Relaxed point defects in Ba8Te7Si2 (P2/c)

Each is one defect in a periodic cell, named by the atoms that it adds and removes. Nearby atoms may have rearranged, and its site needn't be the most stable one. Unless it was free, the lattice is the bulk crystal's, which may come from another functional.

One Te vacancy (Ba64Si16Te55, net moment 1 μB), relaxed in r2SCAN+rVV10:
135
Lattice="0.3472 9.8625 -8.5854 0 -19.7251 0 -33.75 0 -0.0187" pbc="T T T"
Ba -2.327 3.935 -8.558
Ba -30.761 5.919 -8.594
Ba -2.313 -5.938 -8.543
Ba -30.803 -8.819 -8.413
Ba -30.833 1.044 -8.422
Te -24.702 6.198 -8.256
Te -24.723 -8.654 -8.214
Te -24.685 -3.665 -8.22
Te -24.702 1.215 -8.195
Ba -18.593 -8.636 -7.962
Ba -18.593 -3.705 -7.962
Ba -18.592 1.227 -7.96
Ba -18.591 6.159 -7.961
Te -12.501 -8.627 -7.707
Te -12.498 -3.7 -7.705
Te -12.501 1.236 -7.709
Te -12.499 6.165 -7.703
Ba -6.373 -8.663 -7.466
Ba -6.383 1.198 -7.46
Ba -6.452 -3.724 -7.433
Ba -6.448 6.135 -7.443
Si -0.555 -8.283 -7.262
Si -32.706 -6.49 -7.322
Si -0.563 1.61 -7.288
Si -32.722 3.414 -7.345
Te -28.677 -6.197 -6.978
Te -28.68 3.65 -7.004
Te -28.91 -11.263 -6.949
Te -28.942 -1.399 -6.884
Ba -22.706 -11.096 -6.693
Ba -22.706 -6.174 -6.708
Ba -22.697 -1.232 -6.686
Ba -22.7 3.7 -6.703
Te -16.625 -11.099 -6.444
Te -16.625 -6.169 -6.445
Te -16.625 -1.238 -6.445
Te -16.625 3.694 -6.444
Ba -10.532 -11.087 -6.198
Ba -10.531 -6.162 -6.184
Ba -10.537 -1.224 -6.199
Ba -10.532 3.701 -6.184
Te -4.297 -11.246 -5.988
Te -4.296 -1.384 -5.957
Te -4.536 -6.205 -5.897
Te -4.543 3.651 -5.902
Si -32.659 -8.293 -5.639
Si -0.508 -6.498 -5.566
Si -32.688 1.647 -5.643
Si -0.546 3.419 -5.609
Ba -26.755 -3.735 -5.501
Ba -26.853 -8.673 -5.426
Ba -26.855 1.195 -5.421
Ba -26.774 6.13 -5.447
Te -20.75 -13.563 -5.185
Te -20.752 -8.631 -5.184
Te -20.751 -3.708 -5.187
Te -20.749 1.231 -5.181
Ba -14.652 -13.565 -4.929
Ba -14.651 -8.634 -4.93
Ba -14.651 -3.703 -4.93
Ba -14.652 1.229 -4.93
Te -8.56 -13.526 -4.664
Te -8.529 -8.632 -4.69
Te -8.566 -3.658 -4.658
Te -8.536 1.229 -4.687
Ba -2.422 -8.829 -4.478
Ba -2.391 1.041 -4.488
Ba -30.947 -5.972 -4.39
Ba -30.92 3.954 -4.355
Ba -2.459 -3.924 -4.261
Ba -2.5 -13.772 -4.244
Ba -31.123 -0.864 -4.213
Ba -30.988 -10.897 -4.12
Te -24.88 -11.092 -3.904
Te -24.877 -6.187 -3.929
Te -24.917 -1.258 -3.895
Te -24.845 3.655 -3.938
Ba -18.767 -11.098 -3.667
Ba -18.764 -6.169 -3.669
Ba -18.765 -1.237 -3.668
Ba -18.767 3.695 -3.667
Te -12.673 -11.102 -3.415
Te -12.672 -6.167 -3.412
Te -12.676 -1.238 -3.415
Te -12.672 3.695 -3.412
Ba -6.556 -11.061 -3.175
Ba -6.553 -1.192 -3.172
Ba -6.62 -16.002 -3.143
Ba -6.624 -6.129 -3.147
Si -32.886 -13.23 -3.03
Si -0.735 -11.437 -2.97
Si -32.717 -3.363 -3.006
Si -0.623 -1.609 -3.014
Te -28.858 -13.508 -2.699
Te -29.094 -8.441 -2.639
Te -29.089 1.363 -2.641
Ba -22.879 -13.568 -2.414
Ba -22.873 -8.645 -2.403
Ba -22.871 -3.708 -2.413
Ba -22.878 1.215 -2.404
Te -16.799 -13.564 -2.152
Te -16.798 -8.633 -2.151
Te -16.798 -3.702 -2.152
Te -16.799 1.23 -2.152
Ba -10.703 -13.566 -1.892
Ba -10.707 -8.639 -1.907
Ba -10.707 -3.701 -1.89
Ba -10.709 1.223 -1.904
Te -4.492 -8.474 -1.674
Te -4.457 1.374 -1.675
Te -4.721 -13.511 -1.602
Te -4.69 -3.634 -1.621
Si -0.689 -13.227 -1.277
Si -32.839 -11.432 -1.343
Si -0.597 -3.398 -1.319
Si -32.785 -1.564 -1.325
Ba -26.96 -15.998 -1.171
Ba -27.034 -11.064 -1.134
Ba -26.911 -6.201 -1.118
Ba -27.024 -1.177 -1.117
Te -20.929 -16.036 -0.891
Te -20.924 -11.104 -0.886
Te -20.922 -6.171 -0.892
Te -20.922 -1.242 -0.889
Ba -14.825 -16.028 -0.637
Ba -14.824 -11.098 -0.638
Ba -14.825 -6.165 -0.636
Ba -14.825 -1.234 -0.637
Te -8.735 -16.065 -0.367
Te -8.707 -11.091 -0.396
Te -8.736 -6.2 -0.37
Te -8.704 -1.228 -0.396
Ba -2.592 -10.892 -0.19
Ba -2.546 -1.059 -0.211
Ba -31.105 -13.784 -0.066
